Relaxed surfaces of TiNb2S6 (P-3m1)

Miller indices refer to the conventional cell with roughly a = 3.4 Å, c = 17.9 Å. A slab's termination, or an adsorbate's site, needn't be the most stable one. Unless it was free, the lattice is the bulk crystal's, which may come from another functional.

A (0001) slab (8 Nb, 24 S and 4 Ti atoms), relaxed in RPBE with the first 12 atoms held:
36
Lattice="3.3556 0 0 0 11.6434 0 0 0 29.7437" pbc="T T F"
S 1.678 0.953 13.181
S 0 3.865 13.19
S 1.678 6.775 13.181
S 0 9.687 13.19
Nb 1.678 2.882 14.745
Nb 0 5.802 14.745
Nb 1.678 8.704 14.745
Nb 0 11.624 14.745
S 1.678 0.955 16.306
S 0 3.867 16.297
S 1.678 6.777 16.306
S 0 9.689 16.297
S 1.678 0.965 5.446
S 0 3.876 5.446
S 1.678 6.787 5.446
S 0 9.698 5.446
Ti 1.678 2.905 6.905
Ti 0 5.816 6.905
Ti 1.678 8.726 6.905
Ti 0 11.637 6.905
S 0 1.933 8.363
S 1.678 4.844 8.363
S 0 7.755 8.363
S 1.678 10.666 8.363
S 0 1.935 21.134
S 1.678 4.847 21.139
S 0 7.757 21.134
S 1.678 10.669 21.139
Nb 0 0.001 22.707
Nb 1.678 2.907 22.707
Nb 0 5.823 22.707
Nb 1.678 8.729 22.707
S 0 1.936 24.281
S 1.678 4.847 24.275
S 0 7.757 24.281
S 1.678 10.669 24.275

A (0001) slab with CO added as an adsorbate (1 C, 16 Nb, 1 O, 48 S and 8 Ti atoms), relaxed in RPBE with the first 48 atoms held:
74
Lattice="6.7112 0 0 0 11.6434 0 0 0 29.7437" pbc="T T F"
S 0 1.936 4.213
S 3.356 1.936 4.213
S 1.678 4.847 4.218
S 5.033 4.847 4.218
S 0 7.757 4.213
S 3.356 7.757 4.213
S 1.678 10.669 4.218
S 5.033 10.669 4.218
Nb 0 0.001 5.786
Nb 3.356 0.001 5.786
Nb 1.678 2.907 5.786
Nb 5.033 2.907 5.786
Nb 0 5.823 5.786
Nb 3.356 5.823 5.786
Nb 1.678 8.729 5.786
Nb 5.033 8.729 5.786
S 0 1.935 7.359
S 3.356 1.935 7.359
S 1.678 4.847 7.354
S 5.033 4.847 7.354
S 0 7.757 7.359
S 3.356 7.757 7.359
S 1.678 10.669 7.354
S 5.033 10.669 7.354
S 1.678 0.955 12.187
S 5.033 0.955 12.187
S 0 3.867 12.197
S 3.356 3.867 12.197
S 1.678 6.777 12.187
S 5.033 6.777 12.187
S 0 9.689 12.197
S 3.356 9.689 12.197
Nb 1.678 2.882 13.749
Nb 5.033 2.882 13.749
Nb 0 5.802 13.749
Nb 3.356 5.802 13.749
Nb 1.678 8.704 13.749
Nb 5.033 8.704 13.749
Nb 0 11.624 13.749
Nb 3.356 11.624 13.749
S 1.678 0.953 15.313
S 5.033 0.953 15.313
S 0 3.865 15.304
S 3.356 3.865 15.304
S 1.678 6.775 15.313
S 5.033 6.775 15.313
S 0 9.687 15.304
S 3.356 9.687 15.304
S 3.353 1.936 20.086
S 6.709 1.936 20.086
S 1.676 4.846 20.086
S 5.031 4.846 20.086
S 3.353 7.756 20.083
S 6.709 7.757 20.084
S 1.676 10.669 20.084
S 5.031 10.669 20.084
Ti 1.676 2.907 21.545
Ti 5.031 2.907 21.546
Ti 3.353 5.818 21.544
Ti 6.709 5.818 21.544
Ti 1.676 8.729 21.541
Ti 5.031 8.729 21.541
Ti 3.353 11.64 21.543
Ti 6.709 11.64 21.542
S 1.675 0.967 23.004
S 5.031 0.967 23.004
S 3.353 3.879 23.005
S 6.709 3.879 23.005
S 1.676 6.79 23.004
S 5.031 6.791 23.004
S 3.353 9.7 23.003
S 6.709 9.7 23.003
O 1.819 9.164 27.13
C 0.969 8.41 27.22

A (0001) slab with CO2H added as an adsorbate (1 C, 1 H, 16 Nb, 2 O, 48 S and 8 Ti atoms), relaxed in RPBE with the first 48 atoms held:
76
Lattice="6.7112 0 0 0 11.6434 0 0 0 29.7437" pbc="T T F"
S 1.678 0.965 4.196
S 5.033 0.965 4.196
S 0 3.876 4.196
S 3.356 3.876 4.196
S 1.678 6.787 4.196
S 5.033 6.787 4.196
S 0 9.698 4.196
S 3.356 9.698 4.196
Ti 1.678 2.905 5.655
Ti 5.033 2.905 5.655
Ti 0 5.816 5.655
Ti 3.356 5.816 5.655
Ti 1.678 8.726 5.655
Ti 5.033 8.726 5.655
Ti 0 11.637 5.655
Ti 3.356 11.637 5.655
S 0 1.933 7.113
S 3.356 1.933 7.113
S 1.678 4.844 7.113
S 5.033 4.844 7.113
S 0 7.755 7.113
S 3.356 7.755 7.113
S 1.678 10.666 7.113
S 5.033 10.666 7.113
S 1.678 0.953 11.931
S 5.033 0.953 11.931
S 0 3.865 11.94
S 3.356 3.865 11.94
S 1.678 6.775 11.931
S 5.033 6.775 11.931
S 0 9.687 11.94
S 3.356 9.687 11.94
Nb 1.678 2.882 13.495
Nb 5.033 2.882 13.495
Nb 0 5.802 13.495
Nb 3.356 5.802 13.495
Nb 1.678 8.704 13.495
Nb 5.033 8.704 13.495
Nb 0 11.624 13.495
Nb 3.356 11.624 13.495
S 0 3.867 15.047
S 3.356 3.867 15.047
S 0 9.689 15.047
S 3.356 9.689 15.047
S 1.678 0.955 15.056
S 5.033 0.955 15.056
S 1.678 6.777 15.056
S 5.033 6.777 15.056
S 3.35 1.954 19.87
S 6.686 1.956 19.868
S 5.025 4.856 19.866
S 3.332 7.791 19.871
S 6.704 7.785 19.862
S 1.664 10.674 19.856
S 5.017 10.691 19.905
S 1.662 4.857 20.035
Nb 0.028 0.025 21.441
Nb 3.297 0.027 21.445
Nb 5.017 2.929 21.444
Nb 3.441 5.902 21.448
Nb 5.03 8.71 21.443
Nb 1.652 8.757 21.436
Nb 1.663 2.806 21.468
Nb 6.605 5.909 21.462
S 3.361 1.939 23.039
S 6.671 1.937 23.029
S 1.679 4.875 22.96
S 5.022 4.859 23.043
S 3.337 7.809 23.036
S 6.701 7.807 23.04
S 1.661 10.668 23.026
S 5.018 10.688 22.979
H 2.685 6.509 24.737
C 1.634 4.894 24.9
O 2.276 5.925 25.429
O 1.048 4.033 25.482

A (0001) slab (16 Nb, 48 S and 8 Ti atoms), relaxed in RPBE with the first 48 atoms held:
72
Lattice="6.7112 0 0 0 11.6434 0 0 0 29.7437" pbc="T T F"
S 1.678 0.965 4.196
S 5.033 0.965 4.196
S 0 3.876 4.196
S 3.356 3.876 4.196
S 1.678 6.787 4.196
S 5.033 6.787 4.196
S 0 9.698 4.196
S 3.356 9.698 4.196
Ti 1.678 2.905 5.655
Ti 5.033 2.905 5.655
Ti 0 5.816 5.655
Ti 3.356 5.816 5.655
Ti 1.678 8.726 5.655
Ti 5.033 8.726 5.655
Ti 0 11.637 5.655
Ti 3.356 11.637 5.655
S 0 1.933 7.113
S 3.356 1.933 7.113
S 1.678 4.844 7.113
S 5.033 4.844 7.113
S 0 7.755 7.113
S 3.356 7.755 7.113
S 1.678 10.666 7.113
S 5.033 10.666 7.113
S 1.678 0.953 11.931
S 5.033 0.953 11.931
S 0 3.865 11.94
S 3.356 3.865 11.94
S 1.678 6.775 11.931
S 5.033 6.775 11.931
S 0 9.687 11.94
S 3.356 9.687 11.94
Nb 1.678 2.882 13.495
Nb 5.033 2.882 13.495
Nb 0 5.802 13.495
Nb 3.356 5.802 13.495
Nb 1.678 8.704 13.495
Nb 5.033 8.704 13.495
Nb 0 11.624 13.495
Nb 3.356 11.624 13.495
S 0 3.867 15.047
S 3.356 3.867 15.047
S 0 9.689 15.047
S 3.356 9.689 15.047
S 1.678 0.955 15.056
S 5.033 0.955 15.056
S 1.678 6.777 15.056
S 5.033 6.777 15.056
S 3.343 1.939 19.91
S 6.697 1.939 19.91
S 1.664 4.852 19.918
S 5.02 4.851 19.914
S 3.342 7.762 19.91
S 6.698 7.762 19.91
S 1.665 10.672 19.913
S 5.02 10.674 19.917
Nb 3.339 0.005 21.484
Nb 6.701 0.005 21.484
Nb 1.664 2.909 21.483
Nb 5.02 2.915 21.484
Nb 3.346 5.829 21.483
Nb 6.694 5.829 21.483
Nb 1.665 8.738 21.484
Nb 5.02 8.733 21.484
S 1.664 4.852 23.049
S 5.02 10.674 23.05
S 3.343 1.939 23.057
S 6.697 1.939 23.057
S 5.02 4.851 23.054
S 3.342 7.762 23.057
S 6.698 7.762 23.057
S 1.664 10.673 23.054
